Relaxed structures from a DFT study of interstitial Ta at the 90° Shockley partial in Si (Fd-3m)

They can include metastable forms and reference structures, such as a clean host or a free molecule. Learned potentials proposed many of the starting structures, and made any amorphous part.

The defect in the dipole's cell (Si576Ta, net moment 1 μB), relaxed in r2SCAN:
577
Lattice="18.8602 -18.9094 0.0129 21.0645 18.9094 -0.0214 0 0 15.3992" pbc="T T T"
Si 19.639 -16.15 0.018
Si 21.827 -15.348 0.019
Si 15.069 -12.998 0.012
Si 21.737 -12.991 0.014
Si 17.291 -12.204 0.015
Si 23.921 -12.162 0.012
Si 10.547 -9.866 0.013
Si 17.261 -9.839 0.012
Si 23.899 -9.821 0.009
Si 19.487 -9.055 0.011
Si 19.519 -6.696 0.011
Si 26.129 -6.703 0
Si 8.259 -5.884 0.009
Si 15.072 -5.898 0.005
Si 21.746 -5.909 0.008
Si 28.34 -5.943 0.02
Si 21.85 -3.553 0.007
Si 28.394 -3.605 0.022
Si 15.172 -3.531 0.005
Si 3.679 -2.757 0.019
Si 17.447 -2.758 0.006
Si 24.087 -2.781 -0.003
Si 17.745 -0.409 0.015
Si 1.08 0.397 0.028
Si 19.986 0.398 -0.001
Ta 29.12 0.995 0.01
Si 20.262 2.748 0.008
Si 26.926 2.741 0.005
Si 34.019 2.7 0.007
Si 7.339 2.79 0.002
Si 13.743 2.894 0.018
Si 22.511 3.546 0.008
Si 36.225 3.548 -0.003
Si 15.953 3.602 0.008
Si 16.015 5.937 0.009
Si 22.614 5.904 0.005
Si 29.348 5.872 0.016
Si 31.616 6.638 -0.001
Si 18.224 6.71 0.004
Si 24.857 6.681 0.011
Si 24.89 9.047 0.004
Si 11.641 9.064 -0.01
Si 18.246 9.056 0.004
Si 13.848 9.822 0.022
Si 27.126 9.827 0.011
Si 20.454 9.85 -0.002
Si 13.826 12.154 0.05
Si 20.42 12.206 -0.005
Si 27.103 12.204 -0.001
Si 16.017 12.942 -0.009
Si 22.629 12.996 -0.006
Si 22.535 15.355 -0.008
Si 18.1 16.133 -0.009
Si 30.609 -2.909 0.144
Si 3.346 -0.398 0.08
Si 7.629 0.427 0.072
Si 29.351 3.494 0.085
Si 13.35 0.611 0.264
Si 31.124 -0.693 0.686
Si 11.136 0.615 1.257
Si 33.312 -0.581 1.699
Si 11.722 -3.425 1.806
Si 10.577 2.866 1.761
Si 16.322 -16.146 1.939
Si 18.523 -15.346 1.943
Si 18.421 -12.99 1.938
Si 25.023 -12.959 1.923
Si 13.909 -12.242 1.938
Si 20.628 -12.201 1.937
Si 13.9 -9.854 1.929
Si 20.595 -9.846 1.934
Si 27.186 -9.819 1.908
Si 16.139 -9.057 1.939
Si 29.404 -9.095 1.928
Si 9.432 -9.042 1.942
Si 22.802 -9.049 1.935
Si 29.4 -6.775 1.935
Si 16.172 -6.682 1.941
Si 22.829 -6.702 1.933
Si 9.436 -6.636 1.929
Si 18.42 -5.906 1.938
Si 25.042 -5.927 1.925
Si 11.689 -5.825 1.869
Si 25.127 -3.582 1.927
Si 4.834 -3.534 1.947
Si 18.526 -3.542 1.942
Si 33.743 -2.877 1.93
Si 20.779 -2.751 1.933
Si 27.335 -2.82 1.931
Si 14.06 -2.702 1.909
Si 27.575 -0.484 1.912
Si 21.048 -0.398 1.924
Si 23.317 0.402 1.891
Si 37.712 0.404 1.911
Si 4.074 2.761 1.934
Si 16.968 2.752 1.937
Si 23.611 2.753 1.932
Si 32.783 3.412 1.921
Si 19.193 3.546 1.935
Si 6.225 3.608 1.906
Si 12.711 3.729 1.923
Si 32.74 5.815 1.921
Si 19.295 5.901 1.93
Si 25.972 5.892 1.941
Si 12.733 6.036 1.931
Si 14.949 6.735 1.934
Si 21.518 6.699 1.929
Si 8.341 6.768 1.863
Si 28.266 9.034 1.936
Si 14.953 9.062 1.942
Si 21.553 9.059 1.926
Si 17.152 9.846 1.929
Si 23.778 9.849 1.926
Si 17.117 12.189 1.926
Si 23.754 12.213 1.923
Si 19.308 12.989 1.922
Si 25.978 13.009 1.924
Si 19.21 15.339 1.914
Si 21.396 16.144 1.915
Si 21.082 18.503 1.924
Si 31.597 -6.022 2.018
Si 7.058 -2.706 1.956
Si 14.532 -0.374 2.01
Si 4.477 0.414 2.001
Si 16.751 0.398 1.962
Si 30.499 2.63 2.015
Si 25.891 3.525 1.96
Si 28.238 6.633 1.97
Si 31.582 -3.7 2.088
Si 6.79 -0.339 2.107
Si 29.842 0.296 2.368
Si 11.236 -0.342 3.465
Si 34.279 0.35 3.689
Si 9.466 3.683 3.696
Si 26.088 -9.072 3.841
Si 12.779 -9.031 3.846
Si 12.795 -6.631 3.825
Si 24.083 -2.761 3.85
Si 10.661 -2.649 3.755
Si 24.323 -0.406 3.83
Si 36.581 -0.413 3.785
Si 1.1 0.405 3.848
Si 26.55 0.37 3.81
Si 34.004 2.711 3.833
Si 13.684 2.782 3.829
Si 36.223 3.536 3.84
Si 9.448 6.007 3.765
Si 18.237 9.037 3.849
Si 20.413 12.195 3.846
Si 27.146 12.255 3.845
Si 22.619 12.987 3.845
Si 22.519 15.344 3.839
Si 18.11 16.148 3.837
Si 19.645 -16.146 3.87
Si 21.831 -15.343 3.871
Si 15.07 -13.008 3.859
Si 21.733 -12.992 3.863
Si 17.292 -12.211 3.863
Si 23.925 -12.195 3.859
Si 10.549 -9.871 3.861
Si 23.889 -9.852 3.857
Si 17.265 -9.847 3.86
Si 19.49 -9.06 3.859
Si 19.524 -6.7 3.859
Si 26.09 -6.745 3.852
Si 28.303 -6.035 3.854
Si 15.057 -5.87 3.865
Si 21.748 -5.905 3.857
Si 8.323 -5.803 3.863
Si 28.314 -3.725 3.859
Si 34.817 -3.606 3.875
Si 15.132 -3.493 3.871
Si 21.855 -3.549 3.855
Si 8.311 -3.387 3.854
Si 3.655 -2.765 3.863
Si 17.426 -2.744 3.869
Si 3.333 -0.405 3.871
Si 17.724 -0.395 3.925
Si 13.434 0.424 3.904
Si 19.994 0.397 3.88
Si 20.265 2.75 3.861
Si 27.006 2.698 3.878
Si 7.292 2.892 3.858
Si 29.349 3.39 3.939
Si 15.903 3.548 3.857
Si 22.512 3.545 3.854
Si 29.368 5.8 3.898
Si 15.993 5.899 3.856
Si 22.622 5.909 3.852
Si 31.614 6.634 3.85
Si 18.206 6.686 3.853
Si 24.864 6.701 3.858
Si 11.64 6.772 3.853
Si 11.637 9.091 3.859
Si 24.904 9.073 3.852
Si 13.858 9.807 3.875
Si 20.444 9.839 3.851
Si 27.148 9.864 3.853
Si 13.845 12.128 3.903
Si 16.019 12.959 3.858
Si 30.451 -2.867 4.002
Si 7.7 0.602 4.125
Si 29.869 -0.633 4.577
Si 9.905 0.606 5.125
Si 27.681 -0.614 5.59
Si 10.443 2.85 5.629
Si 11.713 -3.434 5.74
Si 33.439 -0.429 5.705
Si 37.7 0.398 5.711
Si 8.355 6.747 5.716
Si 21.103 18.511 5.747
Si 16.306 -16.153 5.791
Si 18.511 -15.356 5.796
Si 18.414 -12.997 5.792
Si 25.021 -12.945 5.798
Si 13.943 -12.205 5.783
Si 20.622 -12.208 5.79
Si 20.588 -9.853 5.788
Si 13.917 -9.829 5.77
Si 27.193 -9.83 5.762
Si 22.795 -9.061 5.782
Si 29.397 -9.064 5.793
Si 9.43 -9.047 5.787
Si 16.153 -9.047 5.782
Si 16.184 -6.68 5.779
Si 22.817 -6.715 5.785
Si 29.393 -6.741 5.8
Si 9.435 -6.645 5.785
Si 31.601 -6.007 5.827
Si 18.429 -5.906 5.783
Si 25.026 -5.946 5.779
Si 11.683 -5.831 5.764
Si 25.085 -3.611 5.785
Si 4.817 -3.549 5.78
Si 18.538 -3.547 5.782
Si 27.293 -2.901 5.777
Si 20.788 -2.751 5.783
Si 33.702 -2.795 5.776
Si 7.027 -2.708 5.771
Si 14.023 -2.696 5.82
Si 21.072 -0.402 5.792
Si 4.313 0.407 5.825
Si 23.311 0.402 5.772
Si 16.953 2.747 5.787
Si 4.075 2.772 5.785
Si 23.604 2.752 5.778
Si 19.185 3.538 5.782
Si 25.882 3.525 5.78
Si 32.862 3.511 5.782
Si 6.233 3.629 5.802
Si 12.656 3.583 5.755
Si 12.7 5.928 5.764
Si 19.292 5.898 5.779
Si 25.974 5.893 5.778
Si 32.787 5.884 5.774
Si 14.916 6.684 5.781
Si 21.518 6.691 5.777
Si 28.233 6.657 5.791
Si 14.941 9.02 5.791
Si 28.26 9.046 5.777
Si 21.552 9.052 5.775
Si 17.144 9.815 5.774
Si 23.775 9.843 5.776
Si 17.122 12.158 5.768
Si 23.747 12.206 5.77
Si 19.306 12.988 5.769
Si 25.97 12.997 5.768
Si 19.219 15.345 5.763
Si 21.405 16.148 5.766
Si 31.575 -3.683 5.867
Si 6.523 -0.374 5.886
Si 16.598 0.404 5.853
Si 30.639 2.678 5.87
Si 14.272 -0.335 5.95
Si 31.263 0.376 6.128
Si 9.812 -0.374 7.311
Si 10.409 -2.682 7.597
Si 26.748 0.339 7.586
Si 34.512 0.369 7.614
Si 9.463 3.675 7.589
Si 9.44 5.998 7.643
Si 19.638 -16.149 7.724
Si 21.826 -15.348 7.723
Si 15.072 -12.996 7.715
Si 21.737 -12.991 7.716
Si 17.293 -12.202 7.718
Si 23.921 -12.162 7.714
Si 10.55 -9.863 7.714
Si 17.263 -9.836 7.714
Si 23.898 -9.82 7.711
Si 12.787 -9.051 7.697
Si 19.489 -9.052 7.713
Si 26.105 -9.038 7.687
Si 12.817 -6.666 7.675
Si 19.522 -6.691 7.714
Si 26.127 -6.699 7.703
Si 8.259 -5.883 7.708
Si 15.074 -5.895 7.707
Si 21.75 -5.901 7.712
Si 28.339 -5.933 7.725
Si 28.383 -3.589 7.735
Si 34.814 -3.635 7.673
Si 8.185 -3.51 7.698
Si 15.175 -3.529 7.707
Si 21.857 -3.542 7.714
Si 3.678 -2.756 7.721
Si 17.452 -2.756 7.71
Si 24.091 -2.751 7.709
Si 17.756 -0.407 7.72
Si 24.442 -0.406 7.653
Si 36.721 -0.41 7.666
Si 1.073 0.397 7.739
Si 20.001 0.395 7.708
Si 20.263 2.747 7.707
Si 27.019 2.698 7.673
Si 34.015 2.706 7.713
Si 7.338 2.79 7.703
Si 13.741 2.893 7.717
Si 29.329 3.441 7.722
Si 22.513 3.542 7.705
Si 36.224 3.549 7.705
Si 15.951 3.602 7.708
Si 29.36 5.835 7.707
Si 16.014 5.936 7.709
Si 22.617 5.902 7.703
Si 31.609 6.646 7.695
Si 11.643 6.743 7.684
Si 18.223 6.711 7.704
Si 24.861 6.68 7.705
Si 24.891 9.047 7.701
Si 11.639 9.066 7.692
Si 18.246 9.058 7.704
Si 13.852 9.807 7.711
Si 27.127 9.83 7.703
Si 20.453 9.852 7.699
Si 13.835 12.134 7.73
Si 20.419 12.207 7.696
Si 27.102 12.205 7.696
Si 16.022 12.938 7.683
Si 22.627 12.999 7.697
Si 22.533 15.357 7.695
Si 18.107 16.135 7.683
Si 30.601 -2.873 7.827
Si 3.341 -0.397 7.786
Si 7.628 0.427 7.773
Si 13.35 0.61 7.964
Si 31.157 -0.626 8.271
Si 11.136 0.615 8.955
Si 33.322 -0.614 9.365
Si 11.721 -3.425 9.506
Si 10.577 2.866 9.46
Si 16.312 -16.149 9.647
Si 18.516 -15.347 9.648
Si 18.419 -12.99 9.641
Si 25.023 -12.959 9.625
Si 13.896 -12.254 9.637
Si 20.628 -12.198 9.639
Si 13.895 -9.862 9.63
Si 20.598 -9.841 9.635
Si 27.185 -9.819 9.609
Si 16.135 -9.062 9.64
Si 29.4 -9.089 9.63
Si 9.43 -9.041 9.64
Si 22.807 -9.04 9.637
Si 29.395 -6.767 9.641
Si 16.172 -6.685 9.643
Si 22.839 -6.689 9.635
Si 9.436 -6.636 9.629
Si 18.42 -5.906 9.641
Si 25.054 -5.903 9.63
Si 11.688 -5.824 9.569
Si 4.832 -3.535 9.648
Si 18.53 -3.542 9.646
Si 25.151 -3.55 9.635
Si 33.759 -2.902 9.615
Si 14.06 -2.702 9.609
Si 20.785 -2.749 9.641
Si 21.074 -0.399 9.633
Si 27.601 -0.412 9.624
Si 23.356 0.391 9.6
Si 37.684 0.399 9.629
Si 23.62 2.743 9.621
Si 4.075 2.761 9.636
Si 16.966 2.753 9.636
Si 32.731 3.39 9.626
Si 19.192 3.546 9.632
Si 25.906 3.5 9.615
Si 6.226 3.608 9.607
Si 12.711 3.729 9.622
Si 32.721 5.803 9.617
Si 19.295 5.901 9.628
Si 25.983 5.874 9.621
Si 12.733 6.036 9.63
Si 28.242 6.642 9.641
Si 14.949 6.735 9.633
Si 21.519 6.698 9.626
Si 8.341 6.768 9.563
Si 28.263 9.037 9.628
Si 14.954 9.061 9.64
Si 21.553 9.058 9.625
Si 17.151 9.848 9.628
Si 23.779 9.846 9.624
Si 17.114 12.191 9.626
Si 23.753 12.212 9.623
Si 19.306 12.99 9.622
Si 25.978 13.008 9.623
Si 19.206 15.341 9.614
Si 21.391 16.145 9.618
Si 21.064 18.503 9.636
Si 31.605 -6.056 9.69
Si 31.608 -3.748 9.725
Si 27.367 -2.772 9.665
Si 7.056 -2.707 9.656
Si 14.533 -0.374 9.71
Si 4.475 0.414 9.704
Si 16.752 0.399 9.662
Si 30.383 2.663 9.699
Si 6.789 -0.34 9.808
Si 29.822 0.356 9.856
Si 11.236 -0.342 11.164
Si 34.192 0.318 11.413
Si 9.468 3.682 11.395
Si 26.091 -9.063 11.542
Si 12.775 -9.033 11.546
Si 12.793 -6.633 11.524
Si 10.66 -2.649 11.454
Si 36.528 -0.421 11.502
Si 33.958 2.688 11.536
Si 13.685 2.782 11.528
Si 22.514 3.542 11.542
Si 36.19 3.522 11.541
Si 22.623 5.905 11.547
Si 9.449 6.006 11.464
Si 31.604 6.633 11.549
Si 24.869 6.686 11.544
Si 18.235 9.039 11.55
Si 24.907 9.061 11.546
Si 27.147 9.861 11.548
Si 20.41 12.195 11.547
Si 27.145 12.253 11.544
Si 22.617 12.986 11.545
Si 22.515 15.342 11.541
Si 18.102 16.146 11.539
Si 19.646 -16.146 11.569
Si 21.832 -15.341 11.571
Si 15.056 -13.02 11.559
Si 21.735 -12.99 11.563
Si 17.282 -12.218 11.563
Si 23.926 -12.191 11.559
Si 10.548 -9.872 11.56
Si 17.262 -9.852 11.56
Si 23.893 -9.847 11.557
Si 19.489 -9.06 11.56
Si 19.529 -6.699 11.56
Si 26.099 -6.733 11.554
Si 28.305 -6.007 11.563
Si 15.055 -5.871 11.564
Si 21.756 -5.899 11.561
Si 8.322 -5.804 11.562
Si 28.338 -3.69 11.586
Si 34.812 -3.61 11.578
Si 15.13 -3.494 11.57
Si 21.873 -3.544 11.561
Si 8.311 -3.389 11.554
Si 30.521 -2.942 11.636
Si 3.652 -2.767 11.564
Si 17.424 -2.744 11.568
Si 24.105 -2.746 11.564
Si 3.328 -0.407 11.572
Si 17.725 -0.395 11.624
Si 24.379 -0.396 11.555
Si 1.094 0.404 11.551
Si 13.433 0.425 11.602
Si 19.996 0.396 11.576
Si 26.625 0.374 11.604
Si 20.267 2.748 11.554
Si 26.98 2.711 11.568
Si 7.294 2.891 11.557
Si 29.291 3.449 11.634
Si 15.903 3.552 11.557
Si 29.351 5.837 11.586
Si 15.992 5.903 11.558
Si 18.207 6.688 11.552
Si 11.641 6.771 11.551
Si 11.637 9.09 11.557
Si 13.857 9.807 11.573
Si 20.443 9.839 11.55
Si 13.843 12.127 11.598
Si 16.016 12.956 11.561
Si 7.704 0.601 11.824
Si 30.04 -0.684 11.938
Si 9.908 0.606 12.825
Si 28.051 -0.454 13.316
Si 10.445 2.85 13.328
Si 11.711 -3.435 13.439
Si 37.678 0.392 13.411
Si 8.355 6.746 13.414
Si 21.09 18.508 13.446
Si 16.299 -16.156 13.483
Si 18.507 -15.355 13.491
Si 18.414 -12.995 13.489
Si 25.022 -12.945 13.496
Si 13.919 -12.23 13.482
Si 20.624 -12.202 13.488
Si 13.904 -9.847 13.469
Si 20.596 -9.844 13.486
Si 27.194 -9.831 13.459
Si 16.143 -9.058 13.481
Si 29.398 -9.067 13.491
Si 9.429 -9.049 13.486
Si 22.806 -9.043 13.481
Si 16.178 -6.688 13.478
Si 22.843 -6.69 13.484
Si 29.395 -6.746 13.497
Si 9.434 -6.646 13.484
Si 31.602 -6.014 13.53
Si 18.424 -5.911 13.481
Si 25.059 -5.901 13.479
Si 11.682 -5.832 13.462
Si 4.817 -3.551 13.479
Si 18.534 -3.551 13.479
Si 25.175 -3.551 13.482
Si 20.785 -2.755 13.479
Si 33.703 -2.795 13.488
Si 7.027 -2.709 13.47
Si 14.02 -2.696 13.519
Si 27.384 -2.744 13.5
Si 21.067 -0.405 13.491
Si 33.345 -0.439 13.479
Si 4.317 0.407 13.521
Si 16.593 0.406 13.548
Si 23.305 0.406 13.46
Si 30.535 2.64 13.523
Si 16.955 2.748 13.485
Si 4.078 2.772 13.483
Si 23.591 2.756 13.476
Si 32.8 3.448 13.499
Si 19.189 3.539 13.478
Si 25.856 3.524 13.465
Si 6.235 3.629 13.501
Si 12.658 3.583 13.455
Si 32.756 5.841 13.471
Si 12.702 5.928 13.462
Si 19.293 5.898 13.477
Si 25.961 5.891 13.482
Si 14.915 6.692 13.483
Si 21.52 6.69 13.473
Si 28.215 6.664 13.484
Si 14.936 9.03 13.496
Si 21.553 9.05 13.473
Si 28.256 9.052 13.481
Si 17.142 9.817 13.476
Si 23.778 9.836 13.472
Si 17.117 12.16 13.472
Si 23.748 12.201 13.468
Si 19.302 12.987 13.47
Si 25.97 12.993 13.468
Si 19.21 15.345 13.466
Si 21.399 16.146 13.467
Si 31.586 -3.694 13.564
Si 6.526 -0.375 13.583
Si 14.269 -0.335 13.648
Si 31.061 0.289 13.768
Si 9.814 -0.374 15.011
Si 10.409 -2.682 15.296
Si 34.492 0.368 15.33
Si 9.464 3.675 15.288
Si 9.441 5.998 15.341
Si 12.785 -9.055 15.396
Si 26.105 -9.041 15.384
Si 12.815 -6.669 15.373
Si 34.802 -3.631 15.389
Si 8.185 -3.51 15.397
Si 24.386 -0.436 15.352
Si 36.707 -0.414 15.371
Si 26.621 0.398 15.363
Si 11.644 6.741 15.382
